Relaxed structures from a DFT study of a vacancy of Ca next to interstitial F in CaF2 (Fm-3m)

They can include metastable forms, forms that only their symmetry keeps from distorting, and reference structures, such as a clean host or a free molecule. Many lattices were held, and may come from another functional. Learned potentials proposed many of the starting structures, and made any amorphous part.

A supercell with the defect (39 Ca and 81 F atoms, charge -1), relaxed in r2SCAN:
120
Lattice="-5.4386 8.1578 8.1578 -8.1578 8.1578 -5.4386 -8.1578 -5.4386 8.1578" pbc="T T T"
F -7.947 7.937 -5.245
F -7.123 7.117 -4.42
F -6.78 6.784 -1.604
F -6.833 4.069 -1.353
F -4.096 4.102 -1.388
F -9.504 6.773 -1.258
F -9.512 9.488 -1.314
Ca -8.161 2.702 0.017
Ca -2.683 2.681 0.002
Ca -10.901 5.434 0.033
Ca -5.43 5.438 -0.045
Ca -8.167 8.159 0.001
Ca -10.88 10.838 -0.026
F -6.793 6.789 1.246
F -6.785 4.085 1.345
F -4.087 4.083 1.333
F -6.818 1.362 1.372
F -4.135 1.359 1.354
F -12.185 4.055 1.38
F -9.492 4.074 1.368
F -12.238 6.786 1.372
F -9.518 6.795 1.4
F -12.234 9.471 1.362
F -9.514 9.5 1.379
F -12.222 12.128 1.361
F -1.487 1.478 1.497
Ca -8.169 -0.011 2.738
Ca -2.714 -0.001 2.692
Ca -10.867 2.725 2.715
Ca -5.435 2.719 2.711
Ca -13.622 5.423 2.716
Ca -8.138 5.444 2.713
Ca -10.872 8.158 2.737
Ca -13.604 10.869 2.706
F -6.784 6.802 3.984
F -6.8 -1.364 4.082
F -4.075 -1.367 4.089
F -4.1 1.348 4.077
F -12.456 1.357 4.075
F -9.587 1.359 4.083
F -6.829 1.358 4.081
F -12.131 4.087 4.088
F -9.476 4.083 4.074
F -6.783 4.072 4.069
F -4.071 4.065 4.068
F -12.231 6.829 4.088
F -9.497 6.805 4.088
F -14.966 6.852 4.066
F -14.962 9.513 4.078
F -9.524 9.526 4.091
F -12.236 9.591 4.079
F -14.945 12.147 4.088
F -12.225 12.458 4.085
F -14.758 4.247 4.271
F -15.131 14.76 4.282
Ca -10.896 0.001 5.436
Ca -5.447 -0.017 5.439
Ca -8.148 2.734 5.441
Ca -16.326 5.417 5.404
Ca -10.841 5.478 5.44
Ca -5.436 5.456 5.436
Ca -13.609 8.159 5.426
Ca -16.341 10.861 5.441
Ca -10.877 10.901 5.438
Ca -8.154 -2.763 5.48
Ca -13.529 2.855 5.492
Ca -8.111 8.165 5.477
Ca -13.729 13.53 5.499
F -6.651 -3.962 6.672
F -6.912 6.656 6.652
F -9.534 -1.308 6.791
F -6.812 -1.313 6.803
F -12.217 1.402 6.787
F -9.519 1.389 6.784
F -6.793 1.364 6.791
F -6.782 4.035 6.806
F -12.201 4.135 6.817
F -9.502 4.099 6.791
F -17.679 6.783 6.783
F -14.956 6.791 6.792
F -12.258 6.816 6.797
F -9.561 6.831 6.813
F -17.679 9.5 6.795
F -14.96 9.508 6.796
F -12.263 9.533 6.788
F -9.57 9.541 6.797
F -17.683 12.234 6.801
F -15.001 12.199 6.834
F -14.946 4.064 6.885
Ca -8.166 0.011 8.148
Ca -16.305 8.143 8.13
Ca -10.852 2.744 8.16
Ca -13.601 5.461 8.171
Ca -8.135 5.476 8.151
Ca -10.898 8.172 8.156
Ca -19.061 10.876 8.163
F -20.19 9.306 9.327
F -9.515 -1.305 9.503
F -12.236 1.361 9.465
F -9.526 1.383 9.511
F -14.956 4.077 9.524
F -12.229 4.087 9.49
F -9.508 4.091 9.522
F -17.647 6.751 9.47
F -14.966 6.797 9.525
F -12.271 6.808 9.528
F -9.59 6.812 9.508
F -17.574 9.498 9.521
F -14.933 9.506 9.521
Ca -18.97 8.09 10.737
Ca -13.586 2.718 10.845
Ca -10.886 -0.008 10.86
Ca -16.297 5.411 10.888
Ca -10.879 5.444 10.879
F -12.243 1.361 12.152
F -14.944 4.066 12.202
F -12.245 4.07 12.175
F -17.667 6.793 12.199
F -14.964 6.799 12.243
F -15.038 4.165 14.882
